Relaxed structures: I41md NbAs(101) on C2/m BaBiO3(10-1)

5 cells of NbAs(101) on 2 of BaBiO3(10-1), with [15-1] along [111]; the film is strained by +0.4% and +0.2% in the plane and −0.1% along its normal. The learned potential PET-MAD placed the film on the substrate, for up to three pairs of terminations. DFT then relaxed up to 6 Å on each side of the interface, with the rest of the substrate held and the rest of the film rigid, and the same atoms of each slab alone.

The interface (40 As, 32 Ba, 32 Bi, 40 Nb and 96 O atoms), relaxed in r2SCAN+rVV10:
240
Lattice="6.1331 8.6556 0 -6.1331 8.6556 0 0 0 51.2" pbc="T T F"
O -0.762 4.506 6.637
O -4.643 8.753 6.616
O 1.49 8.753 6.616
O -0.762 13.162 6.637
Bi -2.626 4.467 7.453
Bi -2.626 13.123 7.453
Ba 0.278 2.336 7.572
O -2.822 10.887 7.577
O 3.311 10.887 7.577
Ba 0.278 10.992 7.572
Ba 0.275 6.613 7.668
Ba 0.275 15.269 7.668
Bi -3.002 8.816 7.793
Bi 3.131 8.816 7.793
O -2.842 6.722 7.885
O 3.291 6.722 7.885
O -1.069 8.877 8.625
O 5.064 8.877 8.625
O 1.375 4.226 9.222
O 1.375 12.882 9.222
O -1.742 4.359 9.413
O -1.742 13.014 9.413
O -4.045 8.936 9.573
O 2.088 8.936 9.573
O 0.039 6.57 10.37
O 0.04 15.226 10.37
Bi 0.064 0.116 10.75
Bi -0.012 4.487 10.722
Ba -3.054 6.559 10.736
Ba 3.079 6.559 10.736
Bi 0.064 8.771 10.75
Ba -3.067 11.117 10.715
Ba 3.066 11.117 10.715
Bi -0.012 13.143 10.722
O -0.079 2.412 11.096
O -0.079 11.068 11.096
O -1.487 4.775 12.219
O 1.487 4.775 12.219
O -1.487 13.43 12.219
O 1.487 13.43 12.219
O -4.554 8.407 12.354
O -1.58 8.407 12.354
O 1.58 8.407 12.354
O 4.554 8.407 12.354
O -3.066 10.825 13.383
O 3.067 10.825 13.383
Bi -3.066 4.418 13.835
Bi 3.067 4.418 13.835
Ba 0 6.59 13.795
Bi -3.067 8.746 13.835
Bi 3.066 8.746 13.835
Ba 0 15.246 13.795
Ba 0 2.246 13.876
Ba 0 10.901 13.876
O -3.067 6.667 14.288
O 3.067 6.667 14.288
O -4.554 9.085 15.317
O -1.58 9.085 15.317
O 1.58 9.085 15.317
O 4.554 9.085 15.317
O -1.487 4.061 15.452
O 1.487 4.061 15.452
O -1.487 12.717 15.452
O 1.487 12.717 15.452
O 0 6.479 16.481
O 0 15.135 16.481
Bi 0 0.072 16.933
Bi 0 4.4 16.933
Bi 0 8.728 16.933
Ba -3.066 10.9 16.892
Ba 3.066 10.9 16.892
Bi 0 13.056 16.933
Ba -3.067 6.555 16.974
Ba 3.067 6.555 16.974
O 0 2.321 17.385
O 0 10.976 17.385
O -1.487 4.739 18.414
O 1.487 4.739 18.414
O -1.487 13.394 18.414
O 1.487 13.394 18.414
O -4.554 8.371 18.55
O -1.58 8.371 18.55
O 1.579 8.371 18.55
O 4.554 8.371 18.55
O -3.067 10.789 19.579
O 3.067 10.789 19.579
Bi -3.067 4.382 20.031
Bi 3.067 4.382 20.031
Ba 0 6.554 19.99
Bi -3.067 8.71 20.031
Bi 3.067 8.71 20.031
Ba 0 15.21 19.99
Ba 0 2.209 20.072
Ba 0 10.865 20.072
O -3.067 6.63 20.483
O 3.067 6.631 20.483
O -4.554 9.048 21.512
O -1.58 9.048 21.512
O 1.579 9.048 21.512
O 4.554 9.048 21.512
O -1.487 4.025 21.648
O 1.487 4.025 21.648
O -1.487 12.681 21.648
O 1.487 12.681 21.648
O 0 6.443 22.677
O 0 15.099 22.677
Bi 0 0.036 23.129
Bi 0 4.364 23.129
Bi 0 8.692 23.129
Ba -3.066 10.864 23.088
Ba 3.066 10.864 23.088
Bi 0 13.02 23.129
Ba -3.066 6.519 23.17
Ba 3.066 6.519 23.17
O 0 2.285 23.581
O 0 10.94 23.581
O -1.487 4.702 24.61
O 1.487 4.702 24.61
O -1.487 13.358 24.61
O 1.487 13.358 24.61
O -4.554 8.335 24.745
O -1.58 8.335 24.745
O 1.579 8.335 24.745
O 4.554 8.335 24.745
O -3.377 10.838 25.711
O 2.685 10.832 25.782
Ba 0.06 6.539 26.125
Ba 0.053 15.193 26.101
Ba 0.087 2.134 26.213
Bi 3.04 4.324 26.165
Bi -3.076 8.682 26.248
Ba 0.019 10.808 26.204
Bi 3.004 13.007 26.221
Bi 3.045 8.677 26.259
O -3.437 6.502 26.695
O 2.715 6.45 26.753
O 1.198 12.716 27.71
O 1.163 3.834 28.021
O 1.111 9.135 28.043
O 4.736 9.611 28.075
O -4.711 8.945 28.181
O -1.727 12.565 28.263
O -1.987 4.358 28.53
O -1.737 8.78 28.763
O -0.383 15.317 28.847
O 0.127 6.436 28.851
Ba -3.323 6.705 29.221
Ba 2.777 10.833 29.232
Ba 2.888 6.192 29.262
Ba -3.244 10.782 29.442
Bi -0.071 13.155 29.35
Bi -0.202 4.464 29.498
Bi 5.898 8.712 29.479
Bi 0.041 8.457 29.679
O 3.698 8.234 30.56
O 0.556 10.934 30.757
O 1.419 2.499 31.88
O 1.324 5.949 31.9
O -4.708 7.677 31.905
O 1.381 13.284 31.916
As -1.896 13.031 32.035
As -1.775 2.564 32.14
As -1.83 5.964 32.101
As 4.268 7.834 32.23
As -1.787 9.422 32.173
Nb 0.14 11.411 32.52
Nb 0.25 0.876 32.683
Nb 0.194 4.298 32.711
Nb 0.218 14.761 32.7
Nb 0.075 7.533 32.751
Nb -3.303 11.212 33.445
Nb 2.803 12.958 33.429
Nb 2.759 6.044 33.47
Nb -3.303 7.777 33.477
Nb 2.955 9.591 33.574
As 0.496 9.547 34.47
As 0.494 2.58 34.664
As 0.474 5.984 34.698
As 0.466 13.008 34.655
As 0.485 16.468 34.665
As -2.801 6.048 35.4
As 3.297 7.77 35.41
As -2.782 9.518 35.402
As 3.308 11.289 35.442
As -2.788 12.962 35.38
Nb -0.927 4.304 36.018
Nb -0.89 7.795 35.962
Nb 5.177 9.524 35.987
Nb -0.894 11.235 35.981
Nb -0.929 14.727 35.998
Nb 1.94 6.04 36.819
Nb -4.194 7.786 36.811
Nb 1.9 9.519 36.771
Nb -4.193 11.244 36.812
Nb 1.919 12.995 36.817
As -0.46 2.595 37.904
As -0.46 6.057 37.904
As -0.46 9.52 37.904
As -0.46 12.982 37.904
As -0.46 16.444 37.904
As 2.359 4.321 38.739
As -3.774 6.052 38.739
As 2.359 7.784 38.739
As -3.774 9.515 38.739
As 2.359 11.246 38.739
Nb -1.882 4.324 39.282
Nb 4.251 6.055 39.282
Nb -1.882 7.786 39.282
Nb 4.251 9.518 39.282
Nb -1.882 11.249 39.282
Nb 0.949 2.591 40.128
Nb 0.949 6.053 40.128
Nb -5.184 7.784 40.128
Nb 0.949 9.515 40.128
Nb 0.949 12.978 40.128
As -1.458 2.592 41.174
As -1.458 6.054 41.174
As 4.675 7.785 41.174
As -1.458 9.517 41.174
As -1.458 12.979 41.174
As 1.369 4.321 42.11
As 1.368 7.783 42.11
As -4.765 9.515 42.11
As 1.369 11.246 42.11
As 1.369 14.708 42.11
Nb -2.813 4.325 42.633
Nb 3.32 6.056 42.633
Nb -2.813 7.787 42.633
Nb 3.32 9.518 42.633
Nb -2.813 11.249 42.633
Nb -0.184 2.588 43.315
Nb -0.184 6.051 43.315
Nb -0.184 9.513 43.315
Nb -0.184 12.975 43.315
Nb -0.184 16.437 43.315
As -2.336 6.058 44.584
As 3.797 7.789 44.584
As -2.336 9.521 44.584
As 3.797 11.252 44.584
As -2.336 12.983 44.584

The strained slab of I41md NbAs(101) alone (40 As and 40 Nb atoms), relaxed in r2SCAN+rVV10:
80
Lattice="6.1331 8.6556 0 -6.1331 8.6556 0 0 0 25.6" pbc="T T F"
As -1.846 6.049 6.594
As 4.287 7.78 6.595
As -1.846 9.511 6.594
As 4.287 11.242 6.594
As -1.846 12.973 6.594
Nb -0.037 0.856 7.225
Nb -0.037 4.318 7.225
Nb -0.037 7.78 7.225
Nb -0.037 11.242 7.225
Nb -0.037 14.705 7.225
Nb 2.914 6.048 7.962
Nb -3.219 7.78 7.962
Nb 2.914 9.511 7.962
Nb -3.219 11.242 7.962
Nb 2.914 12.973 7.962
As 0.524 2.587 9.03
As 0.524 6.049 9.03
As 0.524 9.511 9.03
As 0.524 12.974 9.03
As 0.524 16.436 9.03
As -2.802 6.049 9.88
As 3.331 7.78 9.88
As -2.802 9.511 9.88
As 3.331 11.242 9.88
As -2.802 12.973 9.88
Nb -0.904 4.318 10.405
Nb -0.904 7.78 10.405
Nb 5.229 9.511 10.405
Nb -0.904 11.243 10.405
Nb -0.904 14.705 10.405
Nb 1.91 6.048 11.242
Nb -4.223 7.779 11.242
Nb 1.91 9.51 11.242
Nb -4.223 11.241 11.242
Nb 1.91 12.972 11.242
As -0.47 2.589 12.338
As -0.47 6.051 12.338
As -0.47 9.513 12.338
As -0.47 12.975 12.338
As -0.47 16.438 12.338
As 2.349 4.315 13.172
As -3.784 6.046 13.172
As 2.349 7.777 13.172
As -3.784 9.508 13.172
As 2.349 11.239 13.172
Nb -1.892 4.318 13.716
Nb 4.241 6.049 13.716
Nb -1.892 7.78 13.716
Nb 4.241 9.511 13.716
Nb -1.892 11.242 13.716
Nb 0.939 2.584 14.561
Nb 0.939 6.047 14.561
Nb -5.194 7.778 14.561
Nb 0.939 9.509 14.561
Nb 0.939 12.971 14.561
As -1.468 2.586 15.607
As -1.468 6.048 15.607
As 4.665 7.779 15.607
As -1.468 9.51 15.607
As -1.468 12.972 15.607
As 1.359 4.315 16.543
As 1.359 7.777 16.543
As -4.774 9.508 16.543
As 1.359 11.239 16.543
As 1.359 14.701 16.543
Nb -2.823 4.318 17.067
Nb 3.31 6.049 17.067
Nb -2.823 7.78 17.067
Nb 3.31 9.511 17.067
Nb -2.823 11.243 17.067
Nb -0.194 2.582 17.749
Nb -0.194 6.044 17.749
Nb -0.194 9.506 17.749
Nb -0.194 12.969 17.749
Nb -0.194 16.431 17.749
As -2.346 6.052 19.017
As 3.787 7.783 19.017
As -2.346 9.514 19.017
As 3.787 11.245 19.017
As -2.346 12.976 19.017

The interface (40 As, 32 Ba, 32 Bi, 40 Nb and 96 O atoms), relaxed in r2SCAN+rVV10:
240
Lattice="6.1331 8.6556 0 -6.1331 8.6556 0 0 0 51.2" pbc="T T F"
O -1.396 4.576 6.54
O 1.368 4.57 6.546
O -1.396 13.232 6.54
O 1.368 13.225 6.546
Ba -0.016 2.633 7.633
Bi -3.077 4.475 7.623
Bi 3.056 4.475 7.623
Bi -3.075 8.804 7.644
Bi 3.057 8.804 7.644
Ba -0.016 11.289 7.633
Ba -0.013 6.391 7.692
O -3.058 11.018 7.727
O 3.075 11.018 7.727
Ba -0.013 15.047 7.692
O -3.079 6.538 8.135
O 3.054 6.538 8.135
O -4.61 8.96 9.022
O 1.523 8.96 9.022
O -1.569 8.942 9.059
O 4.564 8.942 9.059
O -1.539 4.196 9.352
O 1.545 4.189 9.351
O 1.545 12.845 9.351
O -1.539 12.852 9.352
O 0.002 6.518 10.363
O 0.002 15.174 10.363
Ba -3.072 10.936 10.629
Ba 3.061 10.936 10.629
Bi -0.004 0.086 10.724
Bi -0.004 8.742 10.724
Bi 0 4.454 10.793
Ba -3.068 6.551 10.774
Ba 3.065 6.551 10.774
Bi -0.001 13.109 10.793
O -0.003 2.384 11.132
O -0.003 11.04 11.132
O -1.487 4.775 12.239
O 1.487 4.775 12.239
O -1.487 13.43 12.239
O 1.487 13.43 12.239
O -4.554 8.407 12.375
O -1.58 8.407 12.375
O 1.58 8.407 12.375
O 4.554 8.407 12.375
O -3.066 10.825 13.404
O 3.067 10.825 13.404
Ba 0 6.59 13.815
Ba 0 15.246 13.815
Ba 0 2.246 13.897
Bi -3.066 4.418 13.856
Bi 3.067 4.418 13.856
Bi -3.067 8.746 13.856
Bi 3.066 8.746 13.856
Ba 0 10.901 13.897
O -3.067 6.667 14.308
O 3.067 6.667 14.308
O -4.554 9.085 15.337
O -1.58 9.085 15.337
O 1.58 9.085 15.337
O 4.554 9.085 15.337
O -1.487 4.061 15.473
O 1.487 4.061 15.473
O -1.487 12.717 15.473
O 1.487 12.717 15.473
O 0 6.479 16.502
O 0 15.135 16.502
Ba -3.066 10.9 16.913
Ba 3.066 10.9 16.913
Bi 0 0.072 16.954
Bi 0 4.4 16.954
Ba -3.067 6.555 16.994
Ba 3.067 6.555 16.994
Bi 0 8.728 16.954
Bi 0 13.056 16.954
O 0 2.321 17.406
O 0 10.976 17.406
O -1.487 4.739 18.435
O 1.487 4.739 18.435
O -1.487 13.394 18.435
O 1.487 13.394 18.435
O -4.554 8.371 18.57
O -1.58 8.371 18.57
O 1.579 8.371 18.57
O 4.554 8.371 18.57
O -3.067 10.789 19.599
O 3.067 10.789 19.599
Ba 0 6.554 20.011
Ba 0 15.21 20.011
Ba 0 2.209 20.092
Bi -3.067 4.382 20.052
Bi 3.067 4.382 20.052
Bi -3.067 8.71 20.052
Bi 3.067 8.71 20.052
Ba 0 10.865 20.092
O -3.067 6.63 20.504
O 3.067 6.631 20.504
O -4.554 9.048 21.533
O -1.58 9.048 21.533
O 1.579 9.048 21.533
O 4.554 9.048 21.533
O -1.487 4.025 21.668
O 1.487 4.025 21.668
O -1.487 12.681 21.668
O 1.487 12.681 21.668
O 0 6.443 22.697
O 0 15.099 22.697
Bi 0 0.036 23.149
Bi 0 4.364 23.149
Bi 0 8.692 23.149
Ba -3.066 10.864 23.108
Ba 3.066 10.864 23.108
Bi 0 13.02 23.149
Ba -3.066 6.519 23.19
Ba 3.066 6.519 23.19
O 0 2.285 23.601
O 0 10.94 23.601
O -1.487 4.702 24.63
O 1.487 4.702 24.63
O -1.487 13.358 24.63
O 1.487 13.358 24.63
O -4.554 8.335 24.766
O -1.58 8.335 24.766
O 1.579 8.335 24.766
O 4.554 8.335 24.766
O 3.234 10.889 25.815
O -3.061 10.709 25.924
Bi 3.065 4.366 26.198
Ba 0.011 6.58 26.158
Bi 3.057 8.668 26.24
Bi 3.063 12.984 26.198
Ba 0.029 15.214 26.177
Ba 0.013 2.132 26.277
Bi -3.079 8.65 26.25
Ba -0.056 10.79 26.258
O 2.924 6.444 26.583
O -3.12 6.604 26.618
O -1.568 8.887 27.778
O 1.246 9.079 27.839
O -4.603 9.008 27.861
O 1.363 12.454 28.004
O 1.405 3.902 28.102
O -1.546 4.13 28.148
O -1.558 12.841 28.125
O 4.729 8.696 28.298
O 0.122 6.506 28.923
O 0.481 15.077 28.856
Ba 3.046 6.555 29.13
Ba 3.078 10.687 29.091
Ba -3.007 10.75 29.122
Ba -2.911 6.542 29.159
Bi 0.009 4.443 29.544
Bi 0.001 8.602 29.455
Bi 0.052 13.114 29.48
Bi 0.138 17.093 29.639
O 2.03 8.599 30.497
O -2.324 8.632 30.616
O 4.78 7.152 31.058
O 4.818 10.303 31.063
O -0.878 6.769 31.939
O -0.878 10.567 31.917
As 2.177 5.073 32.093
As 2.171 12.273 32.061
As -4.162 10.446 32.226
As -4.159 6.896 32.257
As 2.129 8.657 32.305
Nb -2.081 8.662 32.481
Nb 4.046 6.802 32.706
Nb 4.038 10.534 32.682
Nb -2.07 5.392 32.842
Nb -2.06 11.949 32.834
Nb 0.543 6.86 33.517
Nb 0.537 10.473 33.497
Nb 0.741 3.485 33.664
Nb -5.364 8.671 33.657
Nb 0.729 13.842 33.66
As 4.454 8.671 34.57
As -1.677 3.525 34.677
As -1.755 7.035 34.734
As -1.755 10.301 34.727
As -1.676 13.8 34.688
As 1.132 8.668 35.406
As 1.103 1.746 35.547
As 1.15 5.252 35.496
As 1.149 12.075 35.488
As 1.103 15.586 35.546
Nb 3.051 6.945 36.033
Nb 3.049 10.388 36.035
Nb -3.121 5.213 36.054
Nb -3.172 8.668 36.102
Nb -3.122 12.118 36.056
Nb -0.282 3.495 36.879
Nb -0.271 6.951 36.876
Nb 5.827 8.665 36.872
Nb -0.273 10.38 36.875
Nb -0.279 13.834 36.881
As 3.467 5.206 37.975
As -2.666 6.937 37.975
As 3.467 8.668 37.975
As -2.666 10.399 37.975
As 3.467 12.13 37.975
As 0.154 1.739 38.809
As 0.153 5.201 38.809
As 0.154 8.663 38.809
As 0.154 12.125 38.809
As 0.153 15.588 38.809
Nb 2.045 3.473 39.353
Nb 2.045 6.935 39.353
Nb -4.088 8.666 39.353
Nb 2.045 10.397 39.353
Nb 2.045 13.859 39.353
Nb -1.257 3.471 40.199
Nb -1.257 6.933 40.199
Nb 4.876 8.664 40.199
Nb -1.257 10.395 40.199
Nb -1.257 13.857 40.199
As 2.469 5.203 41.245
As -3.664 6.934 41.245
As 2.469 8.665 41.245
As -3.664 10.396 41.245
As 2.469 12.127 41.245
As -0.837 1.739 42.18
As -0.837 5.201 42.18
As -0.837 8.663 42.18
As -0.837 12.125 42.18
As -0.837 15.588 42.18
Nb 1.115 3.473 42.704
Nb 1.115 6.935 42.704
Nb -5.019 8.667 42.704
Nb 1.114 10.398 42.704
Nb 1.115 13.86 42.704
Nb -2.39 3.468 43.386
Nb -2.39 6.93 43.386
Nb 3.743 8.662 43.386
Nb -2.39 10.393 43.386
Nb -2.39 13.855 43.386
As 1.591 5.207 44.655
As -4.542 6.938 44.655
As 1.591 8.669 44.655
As -4.542 10.4 44.655
As 1.591 12.131 44.655
